Relaxed structures from a DFT study of GaN (P63mc); wurtzite structure, under a constant hydrostatic pressure of 4 GPa, in tension along [0001]

They can include metastable forms, forms that only their symmetry keeps from distorting, and reference structures, such as a clean host or a free molecule. Many lattices were held, and may come from another functional.

The crystal (GaN), relaxed in r2SCAN with its tensile strain held at 1% and its other strains free, under a hydrostatic pressure of 4 GPa:
{"group": "P6_3mc", "cell": {"a": 3.16, "c": 5.21}, "sites": [["Ga", "2b", "1/3", "2/3", 0.0012], ["N", "2b", "1/3", "2/3", 0.3758]]}

The crystal (GaN), relaxed in r2SCAN with its tensile strain held at 2.5% and its other strains free, under a hydrostatic pressure of 4 GPa:
{"group": "P6_3mc", "cell": {"a": 3.151, "c": 5.287}, "sites": [["Ga", "2b", "1/3", "2/3", 0.0024], ["N", "2b", "1/3", "2/3", 0.3746]]}

The crystal (GaN), relaxed in r2SCAN with its tensile strain held at 5% and its other strains free, under a hydrostatic pressure of 4 GPa:
{"group": "P6_3mc", "cell": {"a": 3.139, "c": 5.416}, "sites": [["Ga", "2b", "1/3", "2/3", 0.0039], ["N", "2b", "1/3", "2/3", 0.3731]]}

The crystal (GaN), relaxed in r2SCAN with its tensile strain held at 7.5% and its other strains free, under a hydrostatic pressure of 4 GPa:
{"group": "P6_3mc", "cell": {"a": 3.129, "c": 5.545}, "sites": [["Ga", "2b", "1/3", "2/3", 0.0048], ["N", "2b", "1/3", "2/3", 0.3722]]}

The crystal (GaN), relaxed in r2SCAN with its tensile strain held at 10% and its other strains free, under a hydrostatic pressure of 4 GPa:
{"group": "P6_3mc", "cell": {"a": 3.122, "c": 5.674}, "sites": [["Ga", "2b", "1/3", "2/3", 0.0047], ["N", "2b", "1/3", "2/3", 0.3723]]}

The crystal (GaN), relaxed in r2SCAN with its tensile strain held at 12.5% and its other strains free, under a hydrostatic pressure of 4 GPa:
{"group": "P6_3mc", "cell": {"a": 3.118, "c": 5.803}, "sites": [["Ga", "2b", "1/3", "2/3", 0.0033], ["N", "2b", "1/3", "2/3", 0.3737]]}

The crystal (GaN), relaxed in r2SCAN with its tensile strain held at 17.5% and its other strains free, under a hydrostatic pressure of 4 GPa:
{"group": "P6_3mc", "cell": {"a": 3.125, "c": 6.061}, "sites": [["Ga", "2b", "1/3", "2/3", 0.9946], ["N", "2b", "1/3", "2/3", 0.3824]]}

The crystal (GaN), relaxed in r2SCAN with its tensile strain held at 16.25% and its other strains free, under a hydrostatic pressure of 4 GPa:
{"group": "P6_3mc", "cell": {"a": 3.122, "c": 5.996}, "sites": [["Ga", "2b", "1/3", "2/3", 0.9973], ["N", "2b", "1/3", "2/3", 0.3797]]}

The crystal (GaN), relaxed in r2SCAN with its tensile strain held at 15% and its other strains free, under a hydrostatic pressure of 4 GPa:
{"group": "P6_3mc", "cell": {"a": 3.119, "c": 5.932}, "sites": [["Ga", "2b", "1/3", "2/3", 0], ["N", "2b", "1/3", "2/3", 0.377]]}

The crystal (GaN), relaxed in PBEsol with its tensile strain held at 1% and its other strains free, under a hydrostatic pressure of 4 GPa:
{"group": "P6_3mc", "cell": {"a": 3.157, "c": 5.208}, "sites": [["Ga", "2b", "1/3", "2/3", 0.0013], ["N", "2b", "1/3", "2/3", 0.3757]]}

The crystal (GaN), relaxed in PBEsol with its tensile strain held at 2.5% and its other strains free, under a hydrostatic pressure of 4 GPa:
{"group": "P6_3mc", "cell": {"a": 3.148, "c": 5.285}, "sites": [["Ga", "2b", "1/3", "2/3", 0.0026], ["N", "2b", "1/3", "2/3", 0.3744]]}

The crystal (GaN), relaxed in PBEsol with its tensile strain held at 5% and its other strains free, under a hydrostatic pressure of 4 GPa:
{"group": "P6_3mc", "cell": {"a": 3.136, "c": 5.414}, "sites": [["Ga", "2b", "1/3", "2/3", 0.0042], ["N", "2b", "1/3", "2/3", 0.3728]]}

The crystal (GaN), relaxed in PBEsol with its tensile strain held at 7.5% and its other strains free, under a hydrostatic pressure of 4 GPa:
{"group": "P6_3mc", "cell": {"a": 3.125, "c": 5.543}, "sites": [["Ga", "2b", "1/3", "2/3", 0.0051], ["N", "2b", "1/3", "2/3", 0.3719]]}

The crystal (GaN), relaxed in PBEsol with its tensile strain held at 10% and its other strains free, under a hydrostatic pressure of 4 GPa:
{"group": "P6_3mc", "cell": {"a": 3.118, "c": 5.672}, "sites": [["Ga", "2b", "1/3", "2/3", 0.0053], ["N", "2b", "1/3", "2/3", 0.3717]]}

The crystal (GaN), relaxed in PBEsol with its tensile strain held at 12.5% and its other strains free, under a hydrostatic pressure of 4 GPa:
{"group": "P6_3mc", "cell": {"a": 3.114, "c": 5.801}, "sites": [["Ga", "2b", "1/3", "2/3", 0.0041], ["N", "2b", "1/3", "2/3", 0.3729]]}

The crystal (GaN), relaxed in PBEsol with its tensile strain held at 17.5% and its other strains free, under a hydrostatic pressure of 4 GPa:
{"group": "P6_3mc", "cell": {"a": 3.12, "c": 6.058}, "sites": [["Ga", "2b", "1/3", "2/3", 0.9965], ["N", "2b", "1/3", "2/3", 0.3805]]}

The crystal (GaN), relaxed in PBEsol with its tensile strain held at 16.25% and its other strains free, under a hydrostatic pressure of 4 GPa:
{"group": "P6_3mc", "cell": {"a": 3.117, "c": 5.994}, "sites": [["Ga", "2b", "1/3", "2/3", 0.999], ["N", "2b", "1/3", "2/3", 0.378]]}

The crystal (GaN), relaxed in PBEsol with its tensile strain held at 15% and its other strains free, under a hydrostatic pressure of 4 GPa:
{"group": "P6_3mc", "cell": {"a": 3.115, "c": 5.929}, "sites": [["Ga", "2b", "1/3", "2/3", 0.0011], ["N", "2b", "1/3", "2/3", 0.3759]]}

The crystal (GaN), relaxed in RPBE with its tensile strain held at 1% and its other strains free, under a hydrostatic pressure of 4 GPa:
{"group": "P6_3mc", "cell": {"a": 3.214, "c": 5.296}, "sites": [["Ga", "2b", "1/3", "2/3", 0.001], ["N", "2b", "1/3", "2/3", 0.376]]}

The crystal (GaN), relaxed in RPBE with its tensile strain held at 2.5% and its other strains free, under a hydrostatic pressure of 4 GPa:
{"group": "P6_3mc", "cell": {"a": 3.206, "c": 5.375}, "sites": [["Ga", "2b", "1/3", "2/3", 0.0021], ["N", "2b", "1/3", "2/3", 0.3749]]}

The crystal (GaN), relaxed in RPBE with its tensile strain held at 5% and its other strains free, under a hydrostatic pressure of 4 GPa:
{"group": "P6_3mc", "cell": {"a": 3.194, "c": 5.506}, "sites": [["Ga", "2b", "1/3", "2/3", 0.0034], ["N", "2b", "1/3", "2/3", 0.3736]]}

The crystal (GaN), relaxed in RPBE with its tensile strain held at 7.5% and its other strains free, under a hydrostatic pressure of 4 GPa:
{"group": "P6_3mc", "cell": {"a": 3.185, "c": 5.637}, "sites": [["Ga", "2b", "1/3", "2/3", 0.004], ["N", "2b", "1/3", "2/3", 0.373]]}

The crystal (GaN), relaxed in RPBE with its tensile strain held at 10% and its other strains free, under a hydrostatic pressure of 4 GPa:
{"group": "P6_3mc", "cell": {"a": 3.179, "c": 5.768}, "sites": [["Ga", "2b", "1/3", "2/3", 0.0035], ["N", "2b", "1/3", "2/3", 0.3735]]}

The crystal (GaN), relaxed in RPBE with its tensile strain held at 12.5% and its other strains free, under a hydrostatic pressure of 4 GPa:
{"group": "P6_3mc", "cell": {"a": 3.177, "c": 5.899}, "sites": [["Ga", "2b", "1/3", "2/3", 0.0014], ["N", "2b", "1/3", "2/3", 0.3756]]}

The crystal (GaN), relaxed in RPBE with its tensile strain held at 15% and its other strains free, under a hydrostatic pressure of 4 GPa:
{"group": "P6_3mc", "cell": {"a": 3.179, "c": 6.03}, "sites": [["Ga", "2b", "1/3", "2/3", 0.9975], ["N", "2b", "1/3", "2/3", 0.3795]]}

The crystal (GaN), relaxed in RPBE with its tensile strain held at 17.5% and its other strains free, under a hydrostatic pressure of 4 GPa:
{"group": "P6_3mc", "cell": {"a": 3.187, "c": 6.161}, "sites": [["Ga", "2b", "1/3", "2/3", 0.99], ["N", "2b", "1/3", "2/3", 0.387]]}

The crystal (GaN), relaxed in RPBE with its tensile strain held at 16.25% and its other strains free, under a hydrostatic pressure of 4 GPa:
{"group": "P6_3mc", "cell": {"a": 3.183, "c": 6.096}, "sites": [["Ga", "2b", "1/3", "2/3", 0.9942], ["N", "2b", "1/3", "2/3", 0.3828]]}

The crystal (GaN), relaxed in RPBE with its tensile strain held at 15.62% and its other strains free, under a hydrostatic pressure of 4 GPa:
{"group": "P6_3mc", "cell": {"a": 3.181, "c": 6.063}, "sites": [["Ga", "2b", "1/3", "2/3", 0.9957], ["N", "2b", "1/3", "2/3", 0.3813]]}

The crystal (GaN), relaxed in RPBE with its tensile strain held at 13.78% and its other strains free, under a hydrostatic pressure of 4 GPa:
{"group": "P6_3mc", "cell": {"a": 3.178, "c": 5.966}, "sites": [["Ga", "2b", "1/3", "2/3", 0.9993], ["N", "2b", "1/3", "2/3", 0.3777]]}
